Relaxed surfaces of ScAu (Pm-3m)

Miller indices refer to the conventional cell with roughly a = 3.4 Å. A slab's termination, or an adsorbate's site, needn't be the most stable one. Unless it was free, the lattice is the bulk crystal's, which may come from another functional.

A (110) slab (7 Au and 7 Sc atoms), relaxed in r2SCAN+rVV10:
14
Lattice="3.3698 0 0 0 4.7657 0 0 0 29.197" pbc="T T F"
Sc 0 2.383 7.373
Au 1.685 0 7.642
Au 1.685 2.383 9.692
Sc 0 0 9.858
Sc 0 2.383 12.185
Au 1.685 0 12.284
Sc 0 0 14.599
Au 1.685 2.383 14.599
Au 1.685 0 16.913
Sc 0 2.383 17.012
Sc 0 0 19.339
Au 1.685 2.383 19.505
Au 1.685 0 21.555
Sc 0 2.383 21.824

A (211) slab (11 Au and 11 Sc atoms), relaxed in r2SCAN+rVV10:
22
Lattice="4.7657 0 0 0 5.8367 0 0 0 28.6573" pbc="T T F"
Sc 0 2.004 7.546
Au 0 4.903 7.693
Sc 2.383 5.773 8.748
Au 2.383 2.753 8.81
Sc 0 3.906 10.221
Au 0 1.057 10.293
Au 2.383 4.888 11.498
Sc 2.383 1.93 11.569
Au 0 2.784 12.917
Sc 0 5.761 12.976
Au 2.383 0.973 14.329
Sc 2.383 3.891 14.329
Sc 0 2.021 15.681
Au 0 4.998 15.74
Sc 2.383 0.015 17.088
Au 2.383 2.895 17.16
Au 0 0.888 18.365
Sc 0 3.876 18.437
Au 2.383 5.029 19.847
Sc 2.383 2.01 19.909
Au 0 2.879 20.965
Sc 0 5.779 21.111

A (111) slab (16 Au and 16 Sc atoms), relaxed in r2SCAN+rVV10:
32
Lattice="4.7657 0 0 0 8.2544 0 0 0 30.4646" pbc="T T F"
Au 0 8.154 7.846
Sc 2.383 6.718 8.337
Sc 0 2.645 8.522
Au 2.383 1.28 9.367
Au 0 5.345 9.458
Sc 2.383 3.984 10.306
Sc 0 8.141 10.473
Au 2.383 6.705 11.084
Au 0 2.696 11.412
Sc 2.383 1.237 12.284
Sc 0 5.448 12.345
Au 2.383 3.946 13.152
Au 0 0.035 13.48
Sc 2.383 6.796 14.155
Sc 0 2.76 14.325
Au 2.383 1.26 15.134
Au 0 5.618 15.331
Sc 2.383 4.119 16.14
Sc 0 0.083 16.31
Au 2.383 6.843 16.985
Au 0 2.932 17.312
Sc 2.383 1.431 18.119
Sc 0 5.641 18.18
Au 2.383 4.183 19.053
Au 0 0.173 19.381
Sc 2.383 6.992 19.992
Sc 0 2.895 20.159
Au 2.383 1.533 21.006
Au 0 5.599 21.097
Sc 2.383 4.234 21.942
Sc 0 0.161 22.127
Au 2.383 6.979 22.619

A (221) slab (28 Au and 28 Sc atoms), relaxed in r2SCAN+rVV10:
56
Lattice="7.5352 0 0 -3.0141 9.0422 0 0 0 30.6259" pbc="T T F"
Au 0.959 0.329 7.785
Sc 1.45 3.073 8.12
Sc -0.031 7.458 8.134
Au 3.725 1.244 8.754
Au 2.169 5.749 8.772
Sc 3.056 8.545 8.94
Sc 4.594 4.051 9.02
Au -0.759 2.316 9.746
Au 5.274 6.729 9.736
Sc 1.556 0.526 10.346
Sc 0 5.026 10.328
Au 2.424 3.32 10.704
Au 0.908 7.837 10.745
Sc 4.541 1.509 11.408
Sc 3.041 6.045 11.423
Au 3.735 8.795 11.675
Au 5.213 4.233 11.848
Sc 0.025 2.512 12.497
Sc -1.503 7.053 12.49
Au 0.739 5.32 13.132
Au 2.281 0.738 13.252
Sc 2.979 3.512 13.605
Sc 1.531 8.052 13.603
Au 5.254 1.807 14.248
Au 3.749 6.236 14.3
Sc -1.501 4.532 14.697
Sc 4.479 9.025 14.657
Au 0.735 2.707 15.335
Au -0.735 7.34 15.291
Sc 1.501 5.515 15.929
Sc 3.056 1.022 15.969
Au 3.787 3.811 16.326
Au 2.281 8.24 16.378
Sc 6.004 1.995 17.023
Sc 4.556 6.535 17.021
Au 0.733 0.267 17.374
Au -0.739 4.727 17.494
Sc 1.503 2.993 18.136
Sc -0.025 7.535 18.129
Au 2.323 5.814 18.778
Au 3.8 1.252 18.951
Sc 4.495 4.002 19.203
Sc 2.994 8.538 19.218
Au 6.627 2.21 19.881
Au 5.111 6.727 19.922
Sc 1.458 0.479 20.28
Sc 0 5.021 20.298
Au 2.261 3.318 20.89
Au 0.759 7.731 20.88
Sc 2.941 5.995 21.606
Sc 4.479 1.502 21.686
Au 5.366 4.298 21.854
Au 3.81 8.803 21.872
Sc 0.031 2.589 22.492
Sc -1.45 6.974 22.506
Au 2.055 0.676 22.841
